Relaxed structures from a DFT study of Mn on Cu's site at the 1/2⟨110⟩ edge dislocation in Cu (Fm-3m)

They can include metastable forms and reference structures, such as a clean host or a free molecule. Learned potentials proposed many of the starting structures, and made any amorphous part.

The defect in the dipole's cell (Cu743Mn, net moment 3.5 μB), relaxed in PBEsol with the first 500 atoms held:
744
Lattice="39.2928 0 0 0.0652 24.6673 2.1821 0 0 8.7284" pbc="T T T"
Cu 5.089 1.185 0.643
Cu 7.713 1.241 0.63
Cu 12.999 1.242 0.629
Cu 15.63 1.194 0.639
Cu 10.354 1.254 0.627
Cu 18.799 7.198 0.646
Cu 26.096 0.787 0.714
Cu 28.706 0.751 0.716
Cu 31.32 0.75 0.717
Cu 33.928 0.782 0.716
Cu 23.487 0.863 0.704
Cu 36.534 0.855 0.705
Cu 20.872 0.974 0.684
Cu 39.145 0.963 0.687
Cu 2.47 1.083 0.664
Cu 18.251 1.096 0.66
Cu 4.413 7.314 0.707
Cu 16.393 7.328 0.745
Cu 6.801 7.376 0.841
Cu 14.007 7.36 0.882
Cu 9.194 7.347 0.952
Cu 11.606 7.337 0.968
Cu 11.69 3.262 1.247
Cu 1.09 3.043 1.344
Cu 19.637 3.057 1.338
Cu 3.714 3.163 1.313
Cu 6.355 3.248 1.277
Cu 14.358 3.248 1.267
Cu 17.007 3.177 1.303
Cu 9.016 3.266 1.251
Cu 35.009 8.998 1.342
Cu 27.433 2.8 1.384
Cu 30.016 2.782 1.385
Cu 32.599 2.797 1.386
Cu 35.184 2.846 1.381
Cu 22.25 2.94 1.364
Cu 24.846 2.852 1.379
Cu 37.776 2.931 1.367
Cu 37.483 9.075 1.36
Cu 0.648 9.191 1.385
Cu 3.089 9.328 1.43
Cu 37.361 15.303 1.44
Cu 5.526 9.432 1.498
Cu 15.269 9.433 1.52
Cu 0.508 15.44 1.487
Cu 2.964 15.559 1.514
Cu 5.437 15.64 1.531
Cu 7.921 15.679 1.546
Cu 12.893 15.679 1.548
Cu 10.399 9.442 1.607
Cu 12.832 9.444 1.587
Cu 7.966 9.455 1.571
Cu 10.407 15.689 1.554
Cu 10.356 5.27 1.825
Cu 13.034 5.269 1.841
Cu 4.961 5.233 1.935
Cu 15.742 5.24 1.909
Cu 7.671 5.276 1.856
Cu 21.044 5.02 2.031
Cu 38.989 5.01 2.039
Cu 2.3 5.124 2.001
Cu 18.425 5.138 1.986
Cu 28.745 4.833 2.072
Cu 31.298 4.831 2.073
Cu 23.625 4.925 2.056
Cu 26.189 4.862 2.068
Cu 33.853 4.858 2.071
Cu 36.414 4.918 2.061
Cu 36.209 11.102 2.103
Cu 38.665 11.208 2.132
Cu 1.818 11.341 2.164
Cu 4.266 11.46 2.203
Cu 6.72 11.522 2.248
Cu 36.041 17.319 2.158
Cu 38.456 17.451 2.243
Cu 32.718 23.4 2.246
Cu 35.344 23.451 2.234
Cu 37.963 23.549 2.213
Cu 1.288 23.669 2.191
Cu 19.561 23.681 2.189
Cu 3.9 23.779 2.171
Cu 16.947 23.789 2.17
Cu 6.506 23.856 2.16
Cu 9.114 23.892 2.158
Cu 11.727 23.894 2.159
Cu 14.338 23.862 2.16
Cu 9.175 11.532 2.286
Cu 11.625 11.528 2.291
Cu 14.078 11.518 2.26
Cu 1.626 17.575 2.27
Cu 4.123 17.67 2.273
Cu 6.636 17.729 2.274
Cu 14.188 17.732 2.275
Cu 9.154 17.755 2.276
Cu 11.671 17.755 2.277
Cu 3.779 1.138 2.835
Cu 6.399 1.22 2.817
Cu 14.316 1.224 2.814
Cu 16.941 1.15 2.831
Cu 9.031 1.251 2.81
Cu 11.678 1.251 2.809
Cu 32.547 6.896 2.782
Cu 35.064 6.934 2.784
Cu 37.572 7.008 2.784
Cu 0.765 7.115 2.794
Cu 3.209 7.248 2.841
Cu 30.013 0.746 2.898
Cu 24.791 0.82 2.893
Cu 27.4 0.765 2.898
Cu 32.625 0.761 2.899
Cu 35.231 0.814 2.894
Cu 22.18 0.915 2.877
Cu 37.838 0.906 2.879
Cu 1.16 1.023 2.858
Cu 19.562 1.036 2.854
Cu 17.591 7.269 2.869
Cu 37.408 13.226 2.871
Cu 0.561 13.357 2.907
Cu 3.01 13.484 2.937
Cu 5.608 7.36 2.953
Cu 15.2 7.36 2.996
Cu 5.47 13.57 2.965
Cu 7.936 13.607 2.993
Cu 10.403 13.612 3.007
Cu 12.869 13.604 2.997
Cu 0.148 19.567 3.039
Cu 2.738 19.674 3.008
Cu 5.306 19.753 2.991
Cu 7.864 19.8 2.985
Cu 10.417 19.815 2.985
Cu 12.971 19.803 2.987
Cu 15.529 19.76 2.993
Cu 12.81 7.347 3.118
Cu 7.995 7.365 3.088
Cu 36.807 19.45 3.092
Cu 10.399 7.336 3.155
Cu 7.683 3.263 3.444
Cu 10.353 3.264 3.428
Cu 13.026 3.259 3.437
Cu 20.946 2.996 3.534
Cu 39.077 2.984 3.539
Cu 2.4 3.104 3.512
Cu 18.324 3.12 3.504
Cu 5.032 3.214 3.477
Cu 15.685 3.222 3.467
Cu 33.767 8.975 3.517
Cu 36.248 9.031 3.533
Cu 26.14 2.821 3.565
Cu 28.725 2.787 3.567
Cu 31.308 2.786 3.568
Cu 33.891 2.817 3.567
Cu 23.549 2.892 3.555
Cu 36.479 2.884 3.558
Cu 38.715 9.129 3.553
Cu 1.87 9.259 3.587
Cu 4.307 9.389 3.643
Cu 36.143 15.245 3.589
Cu 38.58 15.371 3.648
Cu 14.05 9.445 3.74
Cu 16.489 9.4 3.664
Cu 6.747 9.452 3.719
Cu 1.733 15.503 3.684
Cu 4.199 15.605 3.705
Cu 6.678 15.664 3.721
Cu 9.164 15.687 3.733
Cu 11.65 15.686 3.735
Cu 14.135 15.665 3.723
Cu 38.032 21.527 3.731
Cu 1.356 21.648 3.703
Cu 3.956 21.751 3.683
Cu 6.545 21.821 3.673
Cu 14.296 21.827 3.674
Cu 16.885 21.76 3.683
Cu 9.128 21.856 3.671
Cu 11.711 21.858 3.672
Cu 9.183 9.448 3.778
Cu 11.615 9.441 3.786
Cu 35.399 21.422 3.766
Cu 9.018 5.274 4.016
Cu 11.693 5.269 4.009
Cu 17.093 5.196 4.133
Cu 6.315 5.265 4.074
Cu 14.385 5.262 4.051
Cu 24.909 4.889 4.246
Cu 35.132 4.884 4.25
Cu 22.338 4.968 4.228
Cu 37.699 4.961 4.234
Cu 0.993 5.065 4.204
Cu 19.741 5.077 4.194
Cu 3.622 5.183 4.154
Cu 27.468 4.844 4.253
Cu 30.021 4.828 4.255
Cu 32.575 4.841 4.255
Cu 34.978 11.068 4.271
Cu 37.438 11.149 4.3
Cu 0.595 11.273 4.329
Cu 5.203 23.822 4.347
Cu 15.642 23.831 4.346
Cu 7.809 23.879 4.34
Cu 10.42 23.897 4.341
Cu 13.033 23.882 4.341
Cu 3.041 11.406 4.365
Cu 5.492 11.499 4.407
Cu 15.305 11.501 4.418
Cu 37.243 17.382 4.391
Cu 0.389 17.517 4.444
Cu 31.399 23.391 4.43
Cu 34.033 23.419 4.424
Cu 36.653 23.495 4.406
Cu 39.272 23.609 4.384
Cu 2.595 23.727 4.363
Cu 18.253 23.739 4.361
Cu 7.948 11.531 4.452
Cu 10.4 11.53 4.475
Cu 12.851 11.526 4.461
Cu 2.872 17.626 4.455
Cu 5.379 17.704 4.455
Cu 7.895 17.745 4.457
Cu 12.93 17.747 4.459
Cu 10.413 17.758 4.459
Cu 20.872 0.974 5.048
Cu 2.47 1.083 5.029
Cu 18.251 1.096 5.024
Cu 5.089 1.185 5.007
Cu 7.713 1.241 4.994
Cu 12.999 1.242 4.993
Cu 15.63 1.194 5.003
Cu 10.354 1.254 4.991
Cu 31.288 6.888 4.963
Cu 33.806 6.911 4.966
Cu 36.32 6.966 4.966
Cu 38.819 7.058 4.969
Cu 1.993 7.179 4.992
Cu 18.799 7.198 5.011
Cu 36.183 13.174 5.033
Cu 26.096 0.787 5.079
Cu 28.706 0.751 5.08
Cu 31.32 0.75 5.081
Cu 33.928 0.782 5.08
Cu 23.487 0.863 5.068
Cu 36.534 0.855 5.07
Cu 39.145 0.963 5.051
Cu 4.413 7.314 5.071
Cu 16.393 7.328 5.109
Cu 38.631 13.289 5.072
Cu 1.784 13.423 5.105
Cu 4.239 13.533 5.133
Cu 6.801 7.376 5.206
Cu 14.007 7.36 5.246
Cu 6.703 13.594 5.162
Cu 9.17 13.612 5.185
Cu 11.636 13.61 5.187
Cu 14.101 13.593 5.167
Cu 38.132 19.508 5.243
Cu 1.447 19.623 5.204
Cu 4.023 19.717 5.18
Cu 6.586 19.781 5.169
Cu 9.141 19.811 5.166
Cu 11.694 19.812 5.167
Cu 14.249 19.785 5.171
Cu 9.194 7.347 5.316
Cu 11.606 7.337 5.332
Cu 35.464 19.403 5.313
Cu 6.355 3.248 5.641
Cu 14.358 3.248 5.632
Cu 9.016 3.266 5.615
Cu 11.69 3.262 5.612
Cu 27.433 2.8 5.749
Cu 35.184 2.846 5.746
Cu 22.25 2.94 5.728
Cu 24.846 2.852 5.743
Cu 37.776 2.931 5.731
Cu 1.09 3.043 5.708
Cu 19.637 3.057 5.702
Cu 3.714 3.163 5.677
Cu 17.007 3.177 5.668
Cu 35.009 8.998 5.707
Cu 37.483 9.075 5.724
Cu 30.016 2.782 5.75
Cu 32.599 2.797 5.75
Cu 0.648 9.191 5.75
Cu 3.089 9.328 5.794
Cu 37.361 15.303 5.804
Cu 5.526 9.432 5.862
Cu 15.269 9.433 5.884
Cu 7.966 9.455 5.936
Cu 0.508 15.44 5.851
Cu 2.964 15.559 5.878
Cu 5.437 15.64 5.896
Cu 7.921 15.679 5.91
Cu 10.407 15.689 5.918
Cu 12.893 15.679 5.912
Cu 36.717 21.469 5.93
Cu 39.343 21.589 5.898
Cu 2.658 21.703 5.874
Cu 5.251 21.791 5.859
Cu 7.837 21.843 5.854
Cu 13.003 21.847 5.855
Cu 15.589 21.798 5.86
Cu 10.42 21.861 5.854
Cu 10.399 9.442 5.971
Cu 12.832 9.444 5.951
Cu 34.075 21.391 5.966
Cu 7.671 5.276 6.22
Cu 10.356 5.27 6.189
Cu 13.034 5.268 6.205
Cu 18.425 5.138 6.35
Cu 4.961 5.233 6.299
Cu 15.742 5.24 6.273
Cu 28.745 4.833 6.436
Cu 31.298 4.831 6.437
Cu 23.625 4.925 6.421
Cu 26.189 4.862 6.432
Cu 33.853 4.858 6.435
Cu 36.414 4.918 6.425
Cu 21.044 5.02 6.395
Cu 38.989 5.01 6.403
Cu 2.3 5.124 6.365
Cu 36.209 11.102 6.468
Cu 38.665 11.208 6.496
Cu 1.818 11.341 6.528
Cu 36.041 17.319 6.522
Cu 3.9 23.779 6.536
Cu 16.947 23.789 6.534
Cu 6.506 23.856 6.524
Cu 9.114 23.892 6.523
Cu 11.727 23.894 6.523
Cu 14.338 23.862 6.525
Cu 4.266 11.46 6.567
Cu 6.72 11.522 6.612
Cu 9.175 11.532 6.65
Cu 14.078 11.518 6.624
Cu 38.456 17.451 6.607
Cu 1.626 17.575 6.634
Cu 4.123 17.67 6.637
Cu 6.636 17.729 6.638
Cu 14.188 17.732 6.639
Cu 9.154 17.755 6.641
Cu 11.671 17.755 6.642
Cu 32.718 23.4 6.61
Cu 35.344 23.451 6.598
Cu 37.963 23.549 6.577
Cu 1.288 23.669 6.555
Cu 19.561 23.681 6.553
Cu 11.625 11.528 6.655
Cu 32.547 6.896 7.146
Cu 35.064 6.934 7.148
Cu 37.572 7.008 7.148
Cu 22.18 0.915 7.241
Cu 37.838 0.906 7.243
Cu 1.16 1.023 7.222
Cu 19.562 1.036 7.218
Cu 3.779 1.138 7.199
Cu 6.399 1.22 7.181
Cu 14.316 1.224 7.178
Cu 16.941 1.15 7.195
Cu 9.031 1.251 7.173
Cu 11.678 1.251 7.173
Cu 0.765 7.115 7.157
Cu 3.209 7.248 7.204
Cu 17.591 7.269 7.233
Cu 37.408 13.226 7.235
Cu 30.013 0.746 7.262
Cu 24.791 0.82 7.256
Cu 27.4 0.765 7.262
Cu 32.625 0.761 7.263
Cu 35.231 0.814 7.258
Cu 5.608 7.36 7.316
Cu 0.561 13.357 7.271
Cu 3.01 13.484 7.302
Cu 5.47 13.57 7.33
Cu 7.864 19.8 7.349
Cu 10.417 19.815 7.349
Cu 15.2 7.36 7.36
Cu 7.936 13.607 7.357
Cu 10.403 13.612 7.371
Cu 12.869 13.604 7.362
Cu 0.148 19.567 7.403
Cu 2.738 19.674 7.372
Cu 5.306 19.753 7.355
Cu 12.971 19.803 7.351
Cu 15.529 19.76 7.357
Cu 10.399 7.336 7.519
Cu 12.809 7.347 7.482
Cu 7.995 7.365 7.452
Cu 36.807 19.45 7.456
Cu 5.032 3.214 7.841
Cu 15.685 3.222 7.83
Cu 7.683 3.263 7.808
Cu 10.353 3.264 7.792
Cu 13.026 3.259 7.801
Cu 26.14 2.821 7.929
Cu 28.725 2.787 7.931
Cu 31.308 2.786 7.932
Cu 33.891 2.817 7.931
Cu 23.549 2.892 7.919
Cu 36.479 2.884 7.921
Cu 20.946 2.996 7.898
Cu 39.077 2.984 7.902
Cu 2.4 3.104 7.875
Cu 18.324 3.12 7.868
Cu 33.767 8.975 7.881
Cu 36.248 9.031 7.896
Cu 38.715 9.129 7.917
Cu 1.87 9.259 7.951
Cu 4.307 9.389 8.007
Cu 16.489 9.4 8.028
Cu 36.143 15.245 7.954
Cu 38.58 15.371 8.013
Cu 1.733 15.503 8.049
Cu 3.956 21.751 8.048
Cu 6.545 21.821 8.037
Cu 14.296 21.827 8.038
Cu 16.885 21.76 8.048
Cu 9.128 21.856 8.036
Cu 11.711 21.858 8.036
Cu 9.183 9.448 8.142
Cu 14.05 9.445 8.104
Cu 6.747 9.452 8.083
Cu 4.199 15.605 8.07
Cu 6.678 15.664 8.086
Cu 9.164 15.687 8.098
Cu 11.65 15.686 8.099
Cu 14.135 15.665 8.088
Cu 35.399 21.422 8.13
Cu 38.032 21.527 8.095
Cu 1.356 21.648 8.067
Cu 11.615 9.441 8.15
Cu 6.315 5.265 8.438
Cu 9.018 5.274 8.38
Cu 11.693 5.269 8.373
Cu 14.385 5.262 8.414
Cu 3.622 5.183 8.518
Cu 17.093 5.196 8.497
Cu 27.468 4.844 8.616
Cu 30.021 4.828 8.618
Cu 32.575 4.841 8.619
Cu 24.909 4.889 8.609
Cu 35.132 4.884 8.613
Cu 22.338 4.968 8.592
Cu 37.699 4.961 8.597
Cu 0.993 5.065 8.568
Cu 19.741 5.077 8.558
Cu 34.978 11.068 8.635
Cu 37.438 11.149 8.663
Cu 0.595 11.273 8.693
Cu 3.041 11.406 8.729
Cu 39.272 23.609 8.749
Cu 2.595 23.727 8.727
Cu 18.253 23.739 8.725
Cu 5.203 23.822 8.711
Cu 15.642 23.831 8.711
Cu 7.809 23.879 8.705
Cu 10.42 23.897 8.706
Cu 13.033 23.882 8.706
Cu 5.492 11.499 8.771
Cu 7.948 11.531 8.816
Cu 10.4 11.53 8.839
Cu 12.851 11.526 8.825
Cu 15.305 11.501 8.782
Cu 37.243 17.382 8.756
Cu 0.389 17.517 8.809
Cu 2.872 17.626 8.82
Cu 5.379 17.704 8.82
Cu 7.895 17.745 8.822
Cu 12.93 17.747 8.823
Cu 10.413 17.758 8.824
Cu 31.399 23.391 8.795
Cu 34.033 23.419 8.789
Cu 36.653 23.495 8.771
Cu 31.288 6.888 9.327
Cu 33.806 6.911 9.329
Cu 36.32 6.966 9.33
Cu 38.819 7.058 9.332
Cu 1.993 7.179 9.356
Cu 36.183 13.174 9.398
Cu 38.631 13.289 9.437
Cu 1.784 13.423 9.47
Cu 4.239 13.533 9.498
Cu 6.703 13.594 9.527
Cu 9.17 13.612 9.549
Cu 14.101 13.593 9.532
Cu 4.023 19.717 9.545
Cu 6.586 19.781 9.534
Cu 9.141 19.811 9.531
Cu 11.694 19.812 9.532
Cu 14.249 19.785 9.536
Cu 11.636 13.61 9.552
Cu 38.132 19.508 9.608
Cu 1.447 19.623 9.568
Cu 35.464 19.403 9.677
Cu 2.658 21.703 10.239
Cu 5.251 21.791 10.224
Cu 7.837 21.843 10.218
Cu 13.003 21.847 10.22
Cu 15.589 21.798 10.224
Cu 10.42 21.861 10.219
Cu 34.075 21.391 10.331
Cu 36.717 21.469 10.295
Cu 39.343 21.589 10.263
Cu 25.07 9.002 1.346
Cu 27.552 8.965 1.329
Cu 30.038 8.954 1.322
Cu 32.524 8.962 1.328
Cu 22.599 9.083 1.367
Cu 20.146 9.206 1.397
Cu 17.708 9.345 1.448
Mn 25.179 15.221 1.363
Cu 34.927 15.206 1.37
Cu 22.719 15.311 1.434
Cu 20.284 15.45 1.481
Cu 15.372 15.644 1.532
Cu 17.839 15.568 1.511
Cu 28.851 17.307 1.913
Cu 31.261 17.3 1.918
Cu 26.455 17.297 2.008
Cu 33.655 17.269 2.022
Cu 26.346 11.049 2.077
Cu 28.811 11.034 2.053
Cu 31.277 11.031 2.054
Cu 33.745 11.046 2.075
Cu 23.882 11.107 2.108
Cu 21.429 11.22 2.136
Cu 24.052 17.344 2.144
Cu 18.982 11.356 2.171
Cu 16.533 11.468 2.212
Cu 21.645 17.46 2.235
Cu 27.432 23.406 2.246
Cu 30.078 23.392 2.249
Cu 24.803 23.459 2.235
Cu 22.181 23.559 2.213
Cu 19.19 17.586 2.266
Cu 16.698 17.678 2.273
Cu 24.998 6.939 2.784
Cu 27.512 6.899 2.782
Cu 30.03 6.885 2.78
Cu 22.495 7.016 2.788
Cu 20.019 7.13 2.805
Cu 25.143 13.137 2.834
Cu 27.597 13.12 2.782
Cu 30.049 13.114 2.764
Cu 32.502 13.112 2.784
Cu 34.957 13.138 2.828
Cu 22.691 13.236 2.869
Cu 20.243 13.369 2.906
Cu 17.792 13.494 2.937
Cu 15.333 13.572 2.97
Cu 20.693 19.579 3.044
Cu 18.099 19.685 3.01
Cu 23.331 19.471 3.107
Cu 26.039 19.393 3.186
Cu 28.733 19.376 3.228
Cu 31.409 19.371 3.226
Cu 34.108 19.376 3.173
Cu 23.833 9.038 3.538
Cu 26.31 8.98 3.519
Cu 28.795 8.958 3.506
Cu 31.281 8.956 3.506
Cu 26.408 15.201 3.522
Cu 28.841 15.204 3.455
Cu 31.27 15.197 3.461
Cu 33.704 15.19 3.513
Cu 21.371 9.141 3.562
Cu 18.926 9.277 3.601
Cu 23.953 15.256 3.59
Cu 21.515 15.381 3.639
Cu 19.073 15.514 3.681
Cu 16.611 15.612 3.704
Cu 22.104 21.542 3.735
Cu 19.487 21.659 3.704
Cu 24.745 21.433 3.772
Cu 27.404 21.389 3.802
Cu 30.075 21.38 3.812
Cu 32.746 21.38 3.799
Cu 27.646 17.295 4.132
Cu 30.055 17.309 4.085
Cu 32.461 17.283 4.142
Cu 27.578 11.041 4.245
Cu 30.044 11.032 4.232
Cu 32.511 11.035 4.244
Cu 25.113 11.069 4.279
Cu 22.655 11.16 4.304
Cu 20.205 11.288 4.334
Cu 25.254 17.29 4.252
Cu 34.847 17.278 4.274
Cu 17.758 11.419 4.372
Cu 22.857 17.392 4.378
Cu 20.424 17.527 4.438
Cu 26.116 23.428 4.423
Cu 28.753 23.395 4.431
Cu 23.492 23.505 4.407
Cu 20.869 23.622 4.384
Cu 17.947 17.637 4.454
Cu 15.444 17.709 4.456
Cu 26.254 6.915 4.965
Cu 28.771 6.889 4.962
Cu 23.744 6.973 4.967
Cu 21.252 7.069 4.974
Cu 26.371 13.127 4.989
Cu 28.824 13.116 4.951
Cu 31.275 13.112 4.951
Cu 33.729 13.119 4.987
Cu 23.915 13.183 5.034
Cu 21.465 13.299 5.07
Cu 19.018 13.435 5.103
Cu 16.564 13.54 5.136
Cu 19.391 19.635 5.207
Cu 16.812 19.727 5.182
Cu 24.684 19.412 5.325
Cu 22.005 19.519 5.252
Cu 27.393 19.377 5.394
Cu 30.072 19.375 5.415
Cu 32.754 19.368 5.389
Cu 30.054 15.203 5.633
Cu 25.071 9.001 5.712
Cu 27.552 8.966 5.693
Cu 30.038 8.955 5.686
Cu 32.525 8.962 5.692
Cu 22.6 9.085 5.731
Cu 25.18 15.216 5.726
Cu 27.627 15.199 5.663
Cu 32.486 15.19 5.663
Cu 34.924 15.206 5.734
Cu 20.146 9.207 5.761
Cu 17.708 9.345 5.811
Cu 22.732 15.311 5.793
Cu 20.298 15.449 5.845
Cu 15.374 15.644 5.896
Cu 17.845 15.568 5.875
Cu 23.424 21.478 5.933
Cu 20.795 21.598 5.9
Cu 18.184 21.714 5.875
Cu 26.072 21.404 5.967
Cu 28.738 21.383 5.991
Cu 31.412 21.378 5.99
Cu 28.847 17.306 6.277
Cu 31.259 17.3 6.283
Cu 28.812 11.034 6.418
Cu 31.278 11.031 6.417
Cu 33.745 11.046 6.439
Cu 26.346 11.053 6.442
Cu 26.447 17.285 6.366
Cu 33.654 17.269 6.385
Cu 23.882 11.111 6.472
Cu 21.427 11.218 6.5
Cu 18.981 11.355 6.534
Cu 24.058 17.324 6.5
Cu 16.532 11.468 6.576
Cu 21.649 17.458 6.598
Cu 19.192 17.586 6.631
Cu 16.698 17.678 6.637
Cu 27.432 23.406 6.61
Cu 30.077 23.391 6.613
Cu 24.803 23.458 6.599
Cu 22.181 23.559 6.578
Cu 24.998 6.937 7.149
Cu 27.512 6.898 7.145
Cu 30.03 6.884 7.144
Cu 27.601 13.117 7.146
Cu 30.052 13.113 7.128
Cu 32.502 13.111 7.148
Cu 22.495 7.016 7.152
Cu 20.019 7.128 7.168
Cu 25.142 13.147 7.193
Cu 34.957 13.139 7.192
Cu 22.686 13.232 7.232
Cu 20.24 13.367 7.269
Cu 17.792 13.493 7.302
Cu 15.333 13.572 7.333
Cu 20.694 19.577 7.408
Cu 18.099 19.685 7.375
Cu 26.045 19.394 7.542
Cu 34.108 19.375 7.537
Cu 23.339 19.457 7.466
Cu 28.735 19.375 7.592
Cu 31.409 19.371 7.591
Cu 28.842 15.201 7.824
Cu 31.27 15.197 7.821
Cu 23.833 9.037 7.902
Cu 26.311 8.979 7.883
Cu 28.797 8.954 7.869
Cu 31.281 8.956 7.87
Cu 21.368 9.136 7.925
Cu 26.406 15.202 7.863
Cu 33.704 15.19 7.878
Cu 23.951 15.251 7.931
Cu 18.926 9.277 7.965
Cu 21.515 15.377 8.007
Cu 19.073 15.513 8.042
Cu 16.611 15.611 8.068
Cu 24.746 21.431 8.134
Cu 22.108 21.535 8.097
Cu 19.488 21.659 8.068
Cu 27.405 21.39 8.165
Cu 30.075 21.381 8.176
Cu 32.746 21.379 8.163
Cu 30.053 17.308 8.448
Cu 27.644 17.296 8.494
Cu 32.461 17.282 8.506
Cu 27.583 11.032 8.607
Cu 30.046 11.03 8.596
Cu 32.511 11.035 8.609
Cu 25.113 11.07 8.638
Cu 25.253 17.303 8.612
Cu 34.847 17.278 8.638
Cu 22.65 11.15 8.666
Cu 20.203 11.286 8.699
Cu 17.758 11.419 8.736
Cu 22.86 17.384 8.742
Cu 20.87 23.619 8.747
Cu 20.427 17.525 8.802
Cu 17.947 17.636 8.817
Cu 15.444 17.709 8.82
Cu 26.115 23.426 8.788
Cu 28.753 23.395 8.795
Cu 23.492 23.503 8.771
Cu 26.254 6.914 9.329
Cu 28.771 6.889 9.327
Cu 23.744 6.972 9.331
Cu 21.252 7.068 9.339
Cu 26.377 13.115 9.345
Cu 28.828 13.113 9.314
Cu 31.276 13.111 9.316
Cu 33.729 13.119 9.351
Cu 23.908 13.17 9.391
Cu 21.462 13.297 9.433
Cu 19.018 13.435 9.468
Cu 16.564 13.539 9.5
Cu 16.812 19.727 9.547
Cu 22.009 19.516 9.615
Cu 19.392 19.635 9.57
Cu 24.686 19.419 9.689
Cu 27.396 19.383 9.756
Cu 30.071 19.374 9.779
Cu 32.754 19.368 9.753
Cu 27.637 15.2 10.022
Cu 30.067 15.202 9.997
Cu 32.491 15.19 10.027
Cu 18.185 21.714 10.238
Cu 26.073 21.403 10.334
Cu 23.424 21.479 10.298
Cu 20.795 21.599 10.263
Cu 28.741 21.386 10.356
Cu 31.411 21.378 10.354
